Relaxed surfaces of ZrSnO4 (P2/c)

Miller indices refer to the conventional cell with roughly a = 4.9 Å, b = 5.7 Å, c = 5.2 Å, beta = 90.5°. A slab's termination, or an adsorbate's site, needn't be the most stable one. Unless it was free, the lattice is the bulk crystal's, which may come from another functional.

A (11-1) slab (32 O, 8 Sn and 8 Zr atoms), relaxed in r2SCAN+rVV10:
48
Lattice="7.2642 0 0 -3.3875 6.6953 0 0 0 26.4506" pbc="T T F"
O -0.4 4.845 7.541
O 2.395 4.61 7.843
O 4.625 2.632 7.907
O 0.698 2.219 8.403
Sn 2.744 2.787 8.493
Zr 1.009 5.859 8.502
O 2.764 0.684 8.647
Zr -1.046 3.441 8.737
Sn 0.827 0.273 9.096
O 6.064 0.365 9.344
O -2.375 5.034 9.577
O 0.465 4.731 10.024
O 2.953 3.034 10.487
O 5.774 2.831 10.797
O 0.838 0.847 11.043
Sn 6.051 0.941 11.421
O 4.043 0.454 11.527
Zr 4.408 4.311 11.479
O 2.765 5.568 11.823
Zr 2.473 1.713 11.998
Sn 0.75 5.092 11.98
O -1.276 5.214 12.45
O 1.015 3.198 12.606
O 3.861 2.983 13.016
O 6.301 1.224 13.435
O 1.883 1.009 13.845
O 0.787 5.689 14.001
Zr 0.425 2.494 14.453
Sn -1.239 5.811 14.47
O 4.01 5.335 14.628
O -1.145 3.753 14.923
Sn 4.112 3.266 15.029
Zr 2.367 6.591 14.971
O 2.06 3.36 15.408
O 4.388 1.376 15.654
O -0.055 1.173 15.964
O -0.955 6.171 16.426
O 1.886 5.868 16.873
O 4.098 3.842 17.107
Sn 2.071 3.934 17.354
Zr 3.944 0.766 17.713
O 0.134 3.523 17.804
Zr -1.499 5.043 17.948
Sn 0.154 1.42 17.958
O 2.2 1.988 18.048
O 5.537 1.575 18.544
O -2.884 6.293 18.607
O -0.09 6.058 18.91

A (111) slab (32 O, 8 Sn and 8 Zr atoms), relaxed in r2SCAN+rVV10:
48
Lattice="7.0305 0 0 3.2625 6.757 0 0 0 26.6172" pbc="T T F"
O 7.98 6.343 7.749
O 0.701 0.138 7.882
O 5.601 4.285 7.923
O 2.429 3.769 8.451
Sn 5.93 0.899 8.611
Zr 7.412 4.631 8.629
O 7.282 2.409 8.845
Sn 4.031 5.047 8.861
Zr 2.145 1.566 8.969
O 4.266 1.789 9.403
O 5.653 6.378 9.707
O 9.653 6.22 10.008
O 7.388 4.548 10.676
O 4.467 4.272 10.791
O 2.134 2.142 10.949
Zr 4.2 2.365 11.492
O 6.184 1.783 11.591
Sn 5.842 5.678 11.6
O 4.089 0.241 11.957
Sn 7.688 3.057 12.034
Zr 9.31 6.341 12.006
O 4.298 6.55 12.544
O 2.153 4.416 12.726
O 6.297 4.271 13.044
O 3.996 2.486 13.573
O 8.14 2.341 13.891
O 5.995 0.207 14.073
Zr 0.983 0.416 14.611
Sn 2.605 3.701 14.583
O 6.204 6.516 14.66
Sn 4.451 1.079 15.017
O 4.109 4.974 15.026
Zr 6.093 4.392 15.125
O 8.159 4.615 15.668
O 5.826 2.485 15.826
O 2.905 2.209 15.941
O 0.64 0.537 16.609
O 4.64 0.379 16.911
O 6.027 4.968 17.214
Zr 8.148 5.191 17.648
Sn 6.262 1.71 17.756
O 3.011 4.348 17.773
Zr 2.881 2.126 17.988
Sn 4.363 5.858 18.006
O 7.864 2.988 18.167
O 4.692 2.473 18.694
O 9.592 6.619 18.736
O 2.313 0.414 18.868
